Relaxed point defects in Mg3ZnSe4 (P-43m)

Each is one defect in a periodic cell, named by the atoms that it adds and removes. Nearby atoms may have rearranged, and its site needn't be the most stable one. Unless it was free, the lattice is the bulk crystal's, which may come from another functional.

One Se vacancy (Mg18Se23Zn6, charge -2), loosely relaxed in r2SCAN+rVV10:
47
Lattice="-5.8575 -5.8575 5.8575 -5.8575 5.8575 5.8575 -5.8575 0 -11.715" pbc="T T T"
Se -7.132 -1.282 -10.374
Mg -8.717 -0.054 -8.795
Se -10.228 -1.475 -7.25
Se -7.244 1.447 -7.328
Zn -11.178 -5.28 -6.004
Zn -6.001 -0.097 -5.864
Mg -8.766 2.943 -5.881
Zn -11.669 -0.067 -5.838
Mg -9.249 -3.388 -5.637
Se -7.448 -1.566 -4.467
Se -4.574 1.431 -4.453
Se -12.961 -1.602 -4.385
Se -10.294 1.444 -4.41
Mg -11.258 -3.23 -2.987
Mg -3.017 0.012 -2.997
Mg -5.945 -2.941 -2.912
Mg -14.51 -0.119 -2.911
Mg -8.827 -0.051 -2.929
Mg -11.777 2.984 -2.929
Se -7.308 1.425 -1.452
Se -10.297 4.477 -1.451
Se -4.439 -1.466 -1.444
Se -13.204 1.473 -1.376
Se -10.341 -1.373 -1.346
Mg -8.842 -2.948 -0.003
Zn -11.79 0.046 0.04
Zn -5.861 -0.016 -0.032
Mg -8.814 2.952 -0.033
Se -7.284 -1.437 1.421
Se -4.418 1.374 1.405
Se -7.291 4.409 1.433
Se -13.312 -1.274 1.509
Se -10.287 1.458 1.462
Mg -11.802 -2.839 2.912
Mg -8.784 -0.006 2.943
Mg -14.937 0.439 2.882
Mg -5.847 2.864 2.915
Mg -5.827 -2.945 2.951
Se -7.395 -4.408 4.285
Se -4.383 4.327 4.325
Se -10.284 -1.438 4.455
Se -13.119 1.401 4.525
Se -7.277 1.391 4.467
Mg -8.735 -2.959 5.851
Zn -11.651 0.032 5.928
Mg -8.686 3.011 5.908
Se -10.157 1.427 7.34

One Se vacancy (Mg36Se47Zn12, charge +2), relaxed in r2SCAN+rVV10:
95
Lattice="5.8575 11.715 5.8575 5.8575 5.8575 -11.715 -5.8575 11.715 -5.8575" pbc="T T T"
Mg 3.292 17.232 -14.275
Se 4.421 13.147 -13.147
Se 1.383 16.13 -13.125
Se 4.468 19.057 -13.1
Se 4.44 24.879 -13.129
Zn 5.861 11.767 -11.7
Mg 2.917 14.608 -11.687
Zn 5.887 17.562 -11.677
Zn 5.85 23.416 -11.718
Zn -0.006 17.559 -11.636
Mg 2.927 20.486 -11.635
Se 4.422 10.279 -10.323
Se 1.408 13.109 -10.315
Se 7.284 13.157 -10.285
Se -1.447 16.119 -10.258
Se 4.417 16.138 -10.3
Se 1.418 18.979 -10.255
Se 7.279 19.01 -10.289
Se 4.432 22.009 -10.274
Se 7.286 24.824 -10.281
Mg 2.902 11.732 -8.803
Mg 8.79 11.774 -8.779
Mg 0.025 14.608 -8.816
Mg 5.846 14.648 -8.783
Mg 2.921 17.542 -8.765
Mg 8.743 17.552 -8.826
Mg 5.846 20.493 -8.782
Mg 2.917 23.407 -8.766
Mg 8.787 23.405 -8.779
Mg 5.865 26.291 -8.789
Mg 5.522 9.152 -8.4
Se 4.422 7.231 -7.273
Se 1.449 10.263 -7.297
Se -1.422 13.091 -7.288
Se 4.438 13.108 -7.301
Se 1.404 16.107 -7.284
Se 7.286 16.137 -7.284
Se 4.426 18.981 -7.297
Se 10.262 19.005 -7.306
Se 1.412 21.98 -7.282
Se 7.285 21.986 -7.286
Se 4.421 24.846 -7.282
Se 7.354 10.324 -7.232
Mg -2.548 15.013 -6.188
Zn 11.319 17.161 -6.246
Zn 0.069 11.704 -5.855
Mg 2.946 14.625 -5.874
Mg 8.735 14.601 -5.852
Zn 0.044 17.598 -5.859
Zn 5.833 17.552 -5.87
Mg 2.938 20.493 -5.879
Zn 5.834 23.392 -5.881
Mg 2.895 8.751 -5.828
Zn 5.857 11.74 -5.809
Mg 8.729 20.473 -5.846
Se -1.422 10.272 -4.471
Se 4.429 10.25 -4.45
Se 1.394 7.253 -4.445
Se 1.457 13.122 -4.436
Se 7.272 13.132 -4.394
Se 4.428 16.122 -4.442
Se 10.262 16.113 -4.398
Se -1.375 16.182 -4.357
Se 1.458 18.99 -4.441
Se 7.253 18.982 -4.435
Se 4.426 21.984 -4.432
Mg 2.902 5.873 -2.951
Mg -0.002 20.458 -2.981
Mg 2.918 23.429 -2.987
Mg 0.02 8.753 -2.938
Mg 5.838 8.767 -2.909
Mg 2.947 11.684 -2.932
Mg 0.077 14.628 -2.925
Mg 5.832 14.636 -2.915
Mg 2.943 17.55 -2.938
Mg 8.721 17.571 -2.934
Mg 5.846 20.488 -2.93
Se 1.449 21.971 -1.452
Se 1.384 4.424 -1.426
Se 4.409 7.25 -1.418
Se 1.406 10.283 -1.438
Se 4.415 13.123 -1.428
Se 7.276 16.129 -1.425
Se 1.438 16.152 -1.42
Se 4.426 18.989 -1.432
Mg 2.924 8.79 -0.012
Zn 5.84 11.695 -0.018
Mg 2.93 14.635 -0.007
Mg 8.779 14.632 -0.007
Zn 5.824 17.536 -0.016
Mg 2.916 20.434 0.008
Se 4.423 10.279 1.429
Se 7.276 13.125 1.401
Se 4.423 16.128 1.434
Mg 5.867 14.617 2.878

One Se vacancy (Mg36Se47Zn12), relaxed in r2SCAN+rVV10:
95
Lattice="5.8575 11.715 5.8575 5.8575 5.8575 -11.715 -5.8575 11.715 -5.8575" pbc="T T T"
Zn 0.339 17.921 -17.219
Mg 2.76 17.646 -14.806
Mg 2.924 23.419 -14.642
Se 1.419 16.175 -13.181
Se 4.351 18.963 -13.219
Se 4.424 13.13 -13.145
Se 4.428 24.854 -13.138
Zn 5.853 11.707 -11.707
Mg 2.926 14.662 -11.734
Zn -0.012 17.565 -11.716
Zn 5.822 17.572 -11.743
Mg 2.908 20.474 -11.74
Zn 5.846 23.419 -11.717
Se 4.458 10.233 -10.288
Se 1.428 13.143 -10.28
Se 7.282 13.139 -10.285
Se -1.435 16.13 -10.286
Se 4.422 16.146 -10.28
Se 1.418 18.985 -10.285
Se 7.281 18.975 -10.286
Se 4.41 21.976 -10.312
Se 7.277 24.85 -10.289
Mg 5.939 8.605 -8.963
Mg 2.952 11.688 -8.79
Mg -0.023 14.634 -8.754
Mg 5.877 14.659 -8.781
Mg 2.914 17.562 -8.773
Mg -0.007 20.482 -8.776
Mg 5.841 20.486 -8.797
Mg 2.922 23.413 -8.801
Mg 8.777 23.415 -8.789
Mg 5.84 26.364 -8.797
Mg 8.839 17.607 -8.725
Se 7.266 10.196 -7.375
Se 4.462 7.276 -7.334
Se 1.426 10.273 -7.287
Se 4.441 13.141 -7.299
Se 1.413 16.14 -7.259
Se 7.299 16.163 -7.269
Se 4.415 18.994 -7.278
Se 1.419 21.996 -7.285
Se 7.269 21.991 -7.291
Se 4.425 24.847 -7.298
Se -1.479 13.134 -7.244
Se 10.382 18.991 -7.178
Mg 2.954 8.772 -5.873
Zn -0.004 11.705 -5.863
Zn 5.879 11.677 -5.907
Mg 2.933 14.628 -5.858
Mg 8.785 20.489 -5.874
Zn 5.849 23.424 -5.857
Mg -3.107 14.467 -5.768
Mg 8.858 14.709 -5.839
Zn -0.056 17.536 -5.824
Zn 5.853 17.576 -5.85
Mg 2.897 20.477 -5.845
Se 7.316 13.136 -4.483
Se 1.43 7.28 -4.42
Se -1.472 10.318 -4.431
Se 4.449 10.278 -4.439
Se 1.427 13.127 -4.435
Se -1.519 16.054 -4.44
Se 4.424 16.139 -4.431
Se 10.389 16.244 -4.435
Se 1.371 18.997 -4.392
Se 7.281 19.004 -4.419
Se 4.41 21.992 -4.434
Mg 5.864 14.617 -2.956
Mg 2.92 5.825 -2.897
Mg -0.023 8.803 -2.927
Mg 2.937 11.703 -2.938
Mg -0.024 14.618 -2.941
Mg 8.788 17.547 -2.938
Mg 2.909 17.556 -2.929
Mg 5.837 20.495 -2.925
Mg 2.912 23.407 -2.917
Mg 0.011 20.568 -2.85
Se 1.418 4.377 -1.387
Se 4.41 7.281 -1.409
Se 1.429 10.289 -1.43
Se 4.431 13.136 -1.437
Se 1.399 16.122 -1.437
Se 7.27 16.134 -1.439
Se 4.41 18.989 -1.425
Se 1.413 22.105 -1.314
Mg 2.929 8.802 0.026
Zn 5.858 11.718 0.003
Mg 2.914 14.628 -0.009
Mg 8.781 14.637 -0.013
Zn 5.849 17.565 0.002
Mg 2.911 20.507 -0.011
Se 4.438 10.307 1.449
Se 7.288 13.146 1.433
Se 4.419 16.13 1.423
Mg 5.832 14.626 2.941

One Se vacancy (Mg36Se47Zn12, charge -1, atomic moments summing to 0.4 μB), relaxed in r2SCAN+rVV10:
95
Lattice="5.8575 11.715 5.8575 5.8575 5.8575 -11.715 -5.8575 11.715 -5.8575" pbc="T T T"
Zn 0.265 17.985 -17.25
Se 1.453 16.234 -13.242
Mg 2.902 14.687 -11.768
Zn -0.002 17.569 -11.756
Mg 2.918 20.499 -11.763
Zn -0.007 11.724 -11.709
Zn 5.855 11.673 -11.71
Zn 5.853 23.435 -11.717
Se 4.503 10.193 -10.266
Se 1.43 13.156 -10.278
Se -1.428 16.147 -10.293
Se 4.417 16.139 -10.295
Se 1.422 18.999 -10.303
Se 4.418 21.993 -10.301
Se 7.282 24.863 -10.288
Mg 6.126 8.497 -9.067
Mg 2.967 11.667 -8.815
Mg 5.855 14.639 -8.795
Mg 2.915 17.569 -8.795
Mg 8.802 17.592 -8.768
Mg 5.855 20.5 -8.791
Mg 2.929 23.437 -8.801
Mg 8.781 23.43 -8.787
Mg 5.839 26.402 -8.814
Mg -0.051 14.624 -8.743
Se 4.506 7.3 -7.38
Se 7.244 10.213 -7.369
Se 1.423 10.289 -7.284
Se 4.425 13.132 -7.299
Se 1.414 16.143 -7.284
Se 7.282 16.142 -7.291
Se 4.417 19.003 -7.285
Se 10.289 18.999 -7.278
Se 1.422 22.007 -7.293
Se 7.274 22.008 -7.28
Se 4.434 24.869 -7.297
Se -1.518 13.161 -7.205
Zn -0.003 5.864 -5.855
Mg 2.971 8.761 -5.909
Zn -0.036 11.711 -5.857
Zn 5.878 11.671 -5.913
Mg 2.922 14.634 -5.865
Zn 5.863 17.574 -5.861
Mg 8.804 20.492 -5.879
Mg 8.825 14.681 -5.843
Zn -0.037 17.548 -5.837
Mg 2.911 20.501 -5.848
Mg -3.163 14.379 -5.562
Se 7.288 13.134 -4.466
Se -1.482 16.097 -4.463
Se 10.325 16.198 -4.459
Se 1.44 7.29 -4.425
Se 4.432 10.281 -4.447
Se -1.515 10.365 -4.406
Se 1.416 13.142 -4.434
Se 4.421 16.149 -4.433
Se 1.398 19.009 -4.415
Se 7.28 19.007 -4.429
Se 4.413 22.014 -4.425
Mg -3.111 12.022 -3.132
Mg -0.045 8.822 -2.953
Mg 8.811 17.555 -2.952
Mg 2.9 5.803 -2.883
Mg 5.85 8.776 -2.937
Mg 2.924 11.709 -2.943
Mg -0.041 14.642 -2.936
Mg 5.867 14.637 -2.95
Mg -2.931 17.537 -2.929
Mg 2.915 17.58 -2.926
Mg 5.847 20.505 -2.929
Mg 0.017 20.552 -2.873
Mg 2.899 23.416 -2.89
Se -1.426 7.28 -1.425
Se 4.418 7.276 -1.433
Se 1.423 10.281 -1.438
Se -1.444 13.118 -1.446
Se 4.43 13.144 -1.439
Se 1.418 16.137 -1.433
Se 7.279 16.153 -1.438
Se -1.436 18.997 -1.434
Se 4.415 19.013 -1.418
Se 1.384 22.082 -1.358
Se 1.453 4.329 -1.339
Mg 2.922 8.781 0.001
Zn -0.014 11.722 -0.014
Zn 5.852 11.717 0.009
Mg 2.925 14.641 0.001
Mg 8.781 14.647 -0.007
Mg 2.895 20.548 -0.016
Se 1.424 7.273 1.426
Se 4.425 10.285 1.43
Se 1.425 13.14 1.426
Se 7.284 13.148 1.428
Se 4.432 16.146 1.427
Mg 5.837 14.632 2.957

One Se vacancy (Mg36Se47Zn12, charge +1, atomic moments summing to 0.2 μB), relaxed in r2SCAN+rVV10:
95
Lattice="5.8575 11.715 5.8575 5.8575 5.8575 -11.715 -5.8575 11.715 -5.8575" pbc="T T T"
Mg 2.94 11.715 -14.627
Mg 0.028 14.625 -14.627
Mg 2.958 17.64 -14.613
Se 1.427 16.201 -13.174
Se 4.433 13.159 -13.137
Se 4.441 19.044 -13.128
Se 4.442 24.883 -13.126
Mg 2.908 8.797 -11.682
Zn 0.002 11.72 -11.703
Zn 5.862 11.743 -11.706
Mg -2.92 14.655 -11.709
Mg 2.923 14.666 -11.719
Zn 0.001 17.577 -11.68
Zn 5.857 17.573 -11.71
Mg 2.94 20.518 -11.674
Zn 5.858 23.433 -11.707
Se 4.483 10.251 -10.283
Se 1.434 13.146 -10.279
Se 7.29 13.155 -10.279
Se -1.427 16.145 -10.267
Se 4.427 16.157 -10.288
Se 1.431 19.006 -10.274
Se 7.271 19.028 -10.298
Se 4.437 22.026 -10.266
Se 7.293 24.852 -10.275
Mg 2.905 5.885 -8.771
Mg 0.002 8.797 -8.773
Mg 5.926 8.816 -8.752
Mg -2.919 11.742 -8.805
Mg 2.951 11.708 -8.788
Mg 8.796 11.747 -8.773
Mg -0.006 14.635 -8.763
Mg 5.854 14.655 -8.786
Mg 2.928 17.573 -8.774
Mg 8.739 17.576 -8.826
Mg -0.002 20.501 -8.772
Mg 5.857 20.515 -8.771
Mg 2.927 23.436 -8.763
Se 4.483 7.285 -7.32
Se 1.445 10.288 -7.281
Se 7.318 10.309 -7.263
Se 4.441 13.142 -7.287
Se 1.427 16.137 -7.278
Se 7.288 16.155 -7.279
Se 4.434 19.005 -7.282
Se 10.261 19.024 -7.308
Se 1.426 22.003 -7.272
Se 7.294 22.009 -7.27
Se 4.439 24.869 -7.275
Se -1.466 13.142 -7.231
Zn 11.373 17.235 -6.195
Mg 2.949 8.777 -5.861
Zn 0.03 11.719 -5.853
Mg 2.939 14.643 -5.856
Mg 8.741 14.613 -5.853
Zn 0.013 17.578 -5.868
Zn 5.848 17.574 -5.855
Mg 2.938 20.508 -5.857
Zn 0.004 5.862 -5.848
Mg -2.918 8.767 -5.827
Zn 5.845 11.72 -5.842
Mg -2.896 14.675 -5.787
Se 1.433 7.288 -4.421
Se -1.463 10.342 -4.429
Se 4.434 10.28 -4.427
Se 1.437 13.148 -4.424
Se 7.274 13.136 -4.406
Se 4.437 16.145 -4.426
Se 10.264 16.125 -4.403
Se -1.408 16.167 -4.393
Se 1.446 18.993 -4.437
Se 7.275 19.004 -4.422
Se 4.432 22.009 -4.417
Mg -0.003 20.47 -2.972
Mg 0.029 2.939 -2.945
Mg 2.923 5.85 -2.904
Mg -0.007 8.808 -2.933
Mg 2.937 11.715 -2.927
Mg 0.038 14.661 -2.914
Mg 5.853 14.65 -2.914
Mg 2.947 17.579 -2.926
Se 1.429 4.394 -1.371
Se 4.424 7.284 -1.414
Se 1.422 10.301 -1.428
Se 4.428 13.146 -1.419
Se 1.444 16.17 -1.414
Se 7.292 16.153 -1.42
Se 4.436 19.012 -1.415
Se 1.449 21.981 -1.448
Mg 2.924 8.797 -0.002
Zn 5.853 11.716 -0.002
Mg 2.938 14.657 0.004
Se 4.426 10.298 1.436
Se 7.288 13.147 1.421
Se 4.44 16.15 1.443

Zn in place of one Mg atom (Mg17Se24Zn7, charge +2), relaxed in r2SCAN+rVV10:
48
Lattice="-5.8575 -5.8575 5.8575 -5.8575 5.8575 5.8575 -5.8575 0 -11.715" pbc="T T T"
Se -7.326 -1.455 -10.223
Se -7.37 1.425 -7.258
Mg -8.717 -2.702 -5.853
Zn -5.732 0.087 -5.93
Mg -8.885 2.911 -5.808
Se -7.06 -1.376 -4.51
Se -10.33 1.374 -4.389
Se -10.02 -3.79 -3.804
Mg -8.647 -0.023 -3.108
Mg -2.964 0.045 -2.995
Zn -12.252 -2.925 -2.925
Mg -11.695 2.916 -2.899
Mg -5.87 2.925 -2.918
Se -10.001 -2.064 -2.081
Se -7.32 1.383 -1.47
Se -10.262 4.447 -1.468
Se -4.36 -1.381 -1.413
Se -13.224 1.47 -1.388
Mg -8.608 -3.068 -0.044
Zn -5.867 -0.014 -0.04
Mg -8.756 2.942 -0.049
Zn -12.069 0.364 0.373
Se -10.271 -4.33 1.371
Se -13.219 -1.419 1.444
Se -7.308 -1.423 1.373
Se -10.216 1.408 1.403
Se -4.485 1.405 1.425
Se -7.304 4.426 1.432
Mg -5.873 -2.914 2.882
Mg -3.019 0.004 2.925
Mg -5.918 2.877 2.91
Mg -11.579 2.973 2.935
Mg -8.779 -0.061 2.953
Mg -14.521 0.032 3.109
Se -7.314 -4.393 4.409
Se -10.278 -1.482 4.429
Se -4.491 -1.427 4.44
Se -12.894 1.385 4.446
Se -4.481 4.396 4.443
Se -7.319 1.403 4.455
Zn -6.294 5.503 5.517
Mg -8.85 -2.977 5.881
Zn -11.62 -0.089 5.924
Zn -5.887 -0.004 5.861
Mg -8.824 2.889 5.878
Se -7.383 -1.407 7.292
Se -10.288 1.414 7.327
Mg -8.856 0.008 8.836

Zn in place of one Mg atom (Mg17Se24Zn7, charge -2), relaxed in r2SCAN+rVV10:
48
Lattice="-5.8575 -5.8575 5.8575 -5.8575 5.8575 5.8575 -5.8575 0 -11.715" pbc="T T T"
Se -7.175 1.38 -7.114
Mg -8.843 -2.858 -5.886
Mg -8.648 2.964 -5.856
Zn -5.886 -0.041 -5.697
Se -10.264 -4.414 -4.453
Se -13.002 -1.21 -4.521
Se -10.212 1.526 -4.447
Se -7.338 -1.484 -4.329
Se -4.427 1.421 -4.321
Zn -12.64 -3.734 -3.75
Mg -14.529 0.04 -2.974
Mg -8.937 -0.064 -2.894
Mg -2.913 0.004 -2.872
Mg -11.709 2.925 -2.922
Mg -5.85 2.945 -2.842
Se -16.039 -1.451 -1.498
Se -10.431 -1.505 -1.481
Se -7.389 1.415 -1.47
Se -4.463 -1.44 -1.409
Se -13.131 1.474 -1.372
Se -10.306 4.43 -1.368
Mg -8.934 -2.916 -0.039
Zn -17.49 -0.017 -0.032
Zn -11.649 -0.038 -0.018
Zn -6.024 -0.047 -0.039
Mg -8.804 2.913 0.03
Se -4.634 1.374 1.333
Se -7.38 -1.488 1.425
Se -7.311 4.452 1.426
Se -13.107 -1.373 1.519
Se -10.283 1.415 1.482
Mg -2.76 0.277 2.743
Mg -5.816 -2.853 2.928
Mg -5.836 2.963 2.877
Mg -14.697 0.03 2.958
Mg -8.806 -0.046 2.987
Mg -11.747 2.881 2.977
Se -4.325 -1.284 4.3
Se -7.296 1.499 4.346
Se -7.196 -4.439 4.368
Se -13.171 1.41 4.495
Se -10.207 -1.511 4.555
Zn -5.768 0.142 5.766
Zn -11.679 -0.023 5.862
Mg -8.776 2.917 5.862
Mg -8.59 -3.092 6.12
Se -7.239 4.387 7.237
Se -10.286 1.446 7.296

Zn in place of one Mg atom (Mg17Se24Zn7, charge -1, atomic moments summing to 0.4 μB), relaxed in r2SCAN+rVV10:
48
Lattice="-5.8575 -5.8575 5.8575 -5.8575 5.8575 5.8575 -5.8575 0 -11.715" pbc="T T T"
Mg -8.68 0.14 -8.875
Se -7.239 1.412 -7.183
Mg -8.809 -2.878 -5.866
Zn -11.643 0.08 -5.909
Zn -5.85 -0.016 -5.771
Mg -8.72 2.97 -5.838
Se -10.284 -4.424 -4.451
Se -13.07 -1.305 -4.473
Se -13.111 4.412 -4.459
Se -7.306 -1.443 -4.377
Se -4.423 1.438 -4.374
Se -10.239 1.475 -4.432
Zn -12.374 -3.493 -3.505
Mg -8.891 -0.068 -2.879
Mg -14.589 0.026 -2.93
Mg -2.923 0.009 -2.9
Mg -11.715 2.92 -2.925
Mg -5.87 2.932 -2.885
Se -10.435 -1.54 -1.529
Se -16.096 -1.448 -1.467
Se -4.446 -1.435 -1.421
Se -7.346 1.409 -1.445
Se -13.138 1.454 -1.39
Se -10.298 4.43 -1.397
Mg -8.893 -2.89 -0.054
Zn -11.655 -0.065 -0.052
Zn -17.528 -0.013 -0.03
Zn -5.933 -0.018 -0.014
Mg -8.799 2.915 0.019
Se -7.339 -1.458 1.416
Se -10.291 1.404 1.441
Se -4.515 1.407 1.387
Se -7.302 4.441 1.428
Se -13.129 -1.384 1.484
Mg -5.839 -2.891 2.918
Mg -11.73 2.897 2.943
Mg -5.857 2.939 2.902
Mg -14.671 0.03 2.961
Mg -8.802 -0.029 2.953
Se -7.239 -4.428 4.404
Se -4.37 -1.352 4.352
Se -7.293 1.454 4.393
Se -10.244 -1.485 4.496
Se -13.154 1.428 4.473
Zn -11.695 -0.018 5.857
Mg -8.782 2.924 5.86
Mg -8.678 -2.994 5.988
Se -10.282 1.43 7.292

Zn in place of one Mg atom (Mg35Se48Zn13), relaxed in r2SCAN+rVV10:
96
Lattice="5.8575 11.715 5.8575 5.8575 5.8575 -11.715 -5.8575 11.715 -5.8575" pbc="T T T"
Se 1.385 19.053 -16.094
Mg 0 14.643 -14.644
Mg 2.914 17.594 -14.634
Se 4.434 13.131 -13.129
Se 1.428 16.143 -13.146
Se 4.418 24.848 -13.143
Zn 5.846 5.889 -11.688
Mg 2.945 8.783 -11.697
Zn 0.001 11.715 -11.714
Zn 5.863 11.703 -11.689
Mg 2.93 14.647 -11.713
Zn 0.011 17.604 -11.741
Mg 2.915 20.498 -11.733
Se 1.438 13.133 -10.282
Se 7.287 13.153 -10.282
Se -1.419 16.167 -10.31
Se 4.43 16.151 -10.288
Se 1.429 19.009 -10.283
Se 4.42 22 -10.299
Se 4.475 10.244 -10.24
Mg 2.946 5.882 -8.796
Mg -0.004 8.79 -8.786
Zn 5.859 8.791 -8.788
Mg -2.933 11.718 -8.782
Mg 2.946 11.701 -8.778
Mg 8.772 11.702 -8.791
Mg -0.003 14.649 -8.792
Mg 5.858 14.653 -8.786
Mg 2.929 17.577 -8.787
Mg 5.858 20.507 -8.787
Mg 2.928 23.429 -8.789
Se 4.474 7.339 -7.337
Se 7.243 10.242 -7.334
Se 1.419 10.293 -7.284
Se -1.441 13.153 -7.275
Se 4.431 13.151 -7.289
Se 1.426 16.149 -7.286
Se 7.288 16.151 -7.286
Se 4.43 19.006 -7.286
Se 1.428 22.005 -7.284
Se 7.296 22 -7.274
Se 4.43 24.857 -7.287
Mg 2.932 2.934 -5.861
Zn 0.006 5.86 -5.864
Mg -2.932 8.791 -5.856
Mg 2.947 8.8 -5.876
Zn -0.004 11.72 -5.854
Zn 5.853 11.698 -5.883
Mg 2.93 14.648 -5.859
Mg 8.785 14.647 -5.859
Zn 0.001 17.577 -5.855
Zn 5.857 17.574 -5.86
Mg 2.928 20.503 -5.856
Mg -2.944 14.657 -5.839
Se 1.44 7.295 -4.445
Se -1.442 10.301 -4.422
Se 4.434 10.291 -4.428
Se 1.431 13.146 -4.43
Se 7.285 13.127 -4.45
Se -1.422 16.149 -4.427
Se 4.433 16.147 -4.43
Se 10.286 16.144 -4.427
Se 1.425 19.009 -4.422
Se 7.278 19.005 -4.431
Se 4.426 22.007 -4.429
Mg 0.002 2.934 -2.932
Mg -2.926 5.857 -2.928
Mg 2.931 5.862 -2.932
Mg -0.002 8.785 -2.929
Mg 5.857 8.79 -2.926
Mg 2.932 11.718 -2.929
Mg 0.005 14.646 -2.929
Mg 5.87 14.644 -2.939
Mg 2.93 17.574 -2.93
Mg -0.004 20.508 -2.915
Se 1.427 4.437 -1.43
Se 4.43 7.288 -1.426
Se 1.429 10.289 -1.43
Se -1.42 13.147 -1.427
Se 4.437 13.15 -1.432
Se 1.43 16.148 -1.427
Se 7.301 16.159 -1.439
Se 4.427 19.004 -1.427
Se 1.417 22.025 -1.405
Mg 2.93 8.79 0.002
Zn 0.004 11.717 0.001
Zn 5.857 11.717 -0.001
Mg 2.932 14.646 -0.002
Zn -0.001 17.572 -0.001
Se 4.431 10.292 1.431
Se 1.43 13.149 1.428
Se 7.287 13.147 1.425
Se 4.434 16.15 1.423
Se 1.428 18.999 1.428
Mg 2.929 11.72 2.929
Se 4.43 13.152 4.425

One interstitial Zn atom (Mg18Se24Zn7, charge -2), relaxed in r2SCAN+rVV10:
49
Lattice="-5.8575 -5.8575 5.8575 -5.8575 5.8575 5.8575 -5.8575 0 -11.715" pbc="T T T"
Mg -8.81 -0.08 -8.701
Se -7.353 1.51 -7.326
Se -10.305 -1.461 -7.146
Zn -5.833 0.149 -5.925
Mg -8.919 2.864 -5.838
Mg -8.677 -3.007 -5.618
Se -10.511 -4.493 -4.584
Se -7.231 -1.184 -4.498
Se -10.455 1.389 -4.419
Mg -6.126 -3.039 -3.079
Mg -11.77 -2.978 -3.044
Mg -3.074 -0.068 -2.959
Mg -8.699 0.207 -3.001
Mg -11.644 3.173 -3.011
Mg -14.629 0.107 -2.861
Mg -5.885 2.86 -2.793
Se -9.809 -1.842 -1.905
Se -13.274 1.834 -1.703
Se -4.584 -1.484 -1.46
Se -10.259 4.696 -1.49
Se -7.279 1.385 -1.244
Zn -11.439 -0.713 -0.411
Zn -0.147 -0.024 -0.153
Mg -8.786 3.122 -0.097
Mg -8.666 -2.973 0.059
Zn -5.864 -0.085 0.086
Zn -12.641 0.859 0.849
Se -1.528 -1.378 1.329
Se -10.296 -4.331 1.444
Se -4.44 1.372 1.498
Se -10.068 1.716 1.526
Se -7.27 4.45 1.483
Se -7.311 -1.426 1.554
Se -13.633 -1.959 1.922
Mg -14.508 0.282 2.735
Mg -8.838 0.085 2.947
Mg -5.897 2.89 2.944
Mg -5.856 -2.921 3.027
Se -7.435 -4.431 4.347
Se -10.274 -1.429 4.463
Se -7.315 1.433 4.483
Se -13.056 1.349 4.603
Mg -8.89 2.936 5.827
Mg -8.839 -2.974 5.9
Zn -5.946 -0.056 5.886
Zn -11.651 -0.036 5.964
Se -7.401 -1.425 7.324
Se -10.31 1.461 7.342
Se -10.309 -1.424 10.246

One interstitial Zn atom (Mg18Se24Zn7, charge -1, atomic moments summing to 0.4 μB), relaxed in r2SCAN+rVV10:
49
Lattice="-5.8575 -5.8575 5.8575 -5.8575 5.8575 5.8575 -5.8575 0 -11.715" pbc="T T T"
Mg -8.738 -0.016 -8.774
Se -7.208 1.528 -7.416
Zn -5.715 0.17 -6.008
Mg -8.732 2.901 -5.881
Mg -8.905 -2.826 -5.688
Se -10.421 -4.67 -4.568
Se -7.128 -1.194 -4.588
Se -13.127 -1.4 -4.429
Se -10.287 1.454 -4.44
Mg -11.536 -2.837 -3.043
Mg -2.967 0.003 -2.992
Zn -8.785 -2.7 -2.93
Mg -14.605 0.002 -2.866
Mg -8.784 0.022 -2.931
Mg -11.744 2.91 -2.906
Mg -6.037 -2.838 -2.822
Se -10.259 4.412 -1.468
Se -4.445 -1.404 -1.432
Se -7.282 1.454 -1.42
Se -10.439 -1.199 -1.276
Se -13.25 1.546 -1.341
Mg -8.661 -2.824 -0.167
Zn -5.852 0.015 -0.007
Mg -8.837 2.902 0.021
Zn -11.853 0.167 0.147
Se -10.176 -4.309 1.338
Se -7.259 -1.402 1.435
Se -4.384 1.392 1.421
Se -13.168 -1.447 1.466
Se -7.316 4.31 1.503
Se -10.361 1.526 1.554
Mg -5.856 -2.957 2.93
Mg -11.684 -2.948 2.903
Mg -14.642 0.027 2.927
Mg -8.833 -0.017 2.916
Mg -5.856 2.813 2.928
Se -7.28 -4.508 4.387
Se -10.199 -1.549 4.435
Se -4.45 -1.404 4.423
Se -7.33 1.393 4.435
Se -4.398 4.31 4.356
Se -13.008 1.189 4.567
Mg -8.883 2.858 5.839
Zn -5.932 5.62 5.763
Mg -8.69 -2.998 5.876
Zn -5.859 0.016 5.859
Zn -11.641 -0.236 5.952
Se -10.294 1.349 7.329
Se -7.375 4.308 7.279
